Relaxed structures: Mg2GaSi

In Mg2GaSi, a fraction x of the Si atoms was replaced by Ge. Every composition used one cell of 12 atoms with 3 of these sites, and the atoms and the lattice relaxed.

Mg2GaSi (C2), relaxed in PBEsol (our DFT code):
{"group": "C2", "cell": {"a": 4.078, "b": 9.588, "c": 3.897, "beta": 90.17}, "sites": [["Ga", "2a", 0, 0.2843, 0], ["Mg", "2a", 0, 0.0027, 0], ["Mg", "2b", 0, 0.724, 0.5], ["Si", "2b", 0, 0.4422, 0.5]]}

Mg2GaSi (C2), relaxed in BEEF-vdW (VASP):
{"group": "C2", "cell": {"a": 4.127, "b": 9.615, "c": 3.947, "beta": 90.24}, "sites": [["Ga", "2a", 0, 0.2828, 0], ["Mg", "2a", 0, 0.0001, 0], ["Mg", "2b", 0, 0.7262, 0.5], ["Si", "2b", 0, 0.4441, 0.5]]}

Mg2GaSi (C2), relaxed in r2SCAN (our DFT code):
{"group": "C2", "cell": {"a": 4.107, "b": 9.539, "c": 3.914, "beta": 90.34}, "sites": [["Ga", "2a", 0, 0.2847, 0], ["Mg", "2a", 0, 0.0017, 0], ["Mg", "2b", 0, 0.7251, 0.5], ["Si", "2b", 0, 0.4417, 0.5]]}

Mg2GaSi (C2), relaxed in HSE06 (our DFT code):
{"group": "C2", "cell": {"a": 4.118, "b": 9.583, "c": 3.925, "beta": 90.32}, "sites": [["Ga", "2a", 0, 0.2848, 0], ["Mg", "2a", 0, 0.0023, 0], ["Mg", "2b", 0, 0.7241, 0.5], ["Si", "2b", 0, 0.442, 0.5]]}

Mg2GaSi (C2), relaxed in LDA (CP2K):
{"group": "C2", "cell": {"a": 4.083, "b": 9.557, "c": 3.878, "beta": 90.28}, "sites": [["Ga", "2a", 0, 0.285, 0], ["Mg", "2a", 0, 0.0052, 0], ["Mg", "2b", 0, 0.7222, 0.5], ["Si", "2b", 0, 0.4408, 0.5]]}

Mg6Ga3Si2Ge (C2), relaxed in BEEF-vdW (VASP):
{"group": "C2", "cell": {"a": 8.987, "b": 9.643, "c": 5.733, "beta": 106.3}, "sites": [["Ga", "2b", 0, 0.6157, 0.5], ["Ga", "4c", 0.1679, 0.1138, 0.8309], ["Ge", "2a", 0, 0.283, 0], ["Mg", "2a", 0, 0.5657, 0], ["Mg", "2b", 0, 0.3328, 0.5], ["Mg", "4c", 0.1618, 0.8322, 0.834], ["Mg", "4c", 0.1674, 0.0587, 0.331], ["Si", "4c", 0.168, 0.7765, 0.3358]]}

Mg6Ga3Si2Ge (C2), relaxed in HSE06 (our DFT code):
{"group": "C2", "cell": {"a": 8.927, "b": 9.602, "c": 5.698, "beta": 106.01}, "sites": [["Ga", "2b", 0, 0.618, 0.5], ["Ga", "4c", 0.1675, 0.1163, 0.831], ["Ge", "2a", 0, 0.2798, 0], ["Mg", "2a", 0, 0.5621, 0], ["Mg", "2b", 0, 0.3355, 0.5], ["Mg", "4c", 0.1639, 0.8347, 0.8339], ["Mg", "4c", 0.1673, 0.0566, 0.3316], ["Si", "4c", 0.1674, 0.7745, 0.3347]]}

Mg6Ga3Si2Ge (C2), relaxed in LDA (CP2K):
{"group": "C2", "cell": {"a": 8.818, "b": 9.577, "c": 5.639, "beta": 105.85}, "sites": [["Ga", "2b", 0, 0.6189, 0.5], ["Ga", "4c", 0.1676, 0.1162, 0.8302], ["Ge", "2a", 0, 0.2788, 0], ["Mg", "2a", 0, 0.5602, 0], ["Mg", "2b", 0, 0.3387, 0.5], ["Mg", "4c", 0.1639, 0.8365, 0.8333], ["Mg", "4c", 0.1664, 0.0547, 0.3298], ["Si", "4c", 0.168, 0.7741, 0.3349]]}

Mg6Ga3SiGe2 (C2), relaxed in r2SCAN (our DFT code):
{"group": "C2", "cell": {"a": 8.937, "b": 9.574, "c": 5.702, "beta": 106.25}, "sites": [["Ga", "2b", 0, 0.6143, 0.5], ["Ga", "4c", 0.1657, 0.116, 0.8361], ["Ge", "4c", 0.1661, 0.779, 0.3325], ["Mg", "2a", 0, 0.5571, 0], ["Mg", "2b", 0, 0.3331, 0.5], ["Mg", "4c", 0.1663, 0.0619, 0.3356], ["Mg", "4c", 0.1688, 0.8338, 0.8332], ["Si", "2a", 0, 0.2739, 0]]}

Mg6Ga3SiGe2 (C2), relaxed in HSE06 (our DFT code):
{"group": "C2", "cell": {"a": 8.974, "b": 9.62, "c": 5.723, "beta": 106.21}, "sites": [["Ga", "2b", 0, 0.6146, 0.5], ["Ga", "4c", 0.1658, 0.1161, 0.8358], ["Ge", "4c", 0.1659, 0.779, 0.3319], ["Mg", "2a", 0, 0.5557, 0], ["Mg", "2b", 0, 0.3336, 0.5], ["Mg", "4c", 0.1661, 0.0613, 0.3353], ["Mg", "4c", 0.1696, 0.8345, 0.8329], ["Si", "2a", 0, 0.2738, 0]]}

Mg2GaGe (C2), relaxed in PBEsol (our DFT code):
{"group": "C2", "cell": {"a": 4.101, "b": 9.653, "c": 3.964, "beta": 90.12}, "sites": [["Ga", "2a", 0, 0.2803, 0], ["Ge", "2b", 0, 0.4454, 0.5], ["Mg", "2a", 0, 0.0004, 0], ["Mg", "2b", 0, 0.7271, 0.5]]}
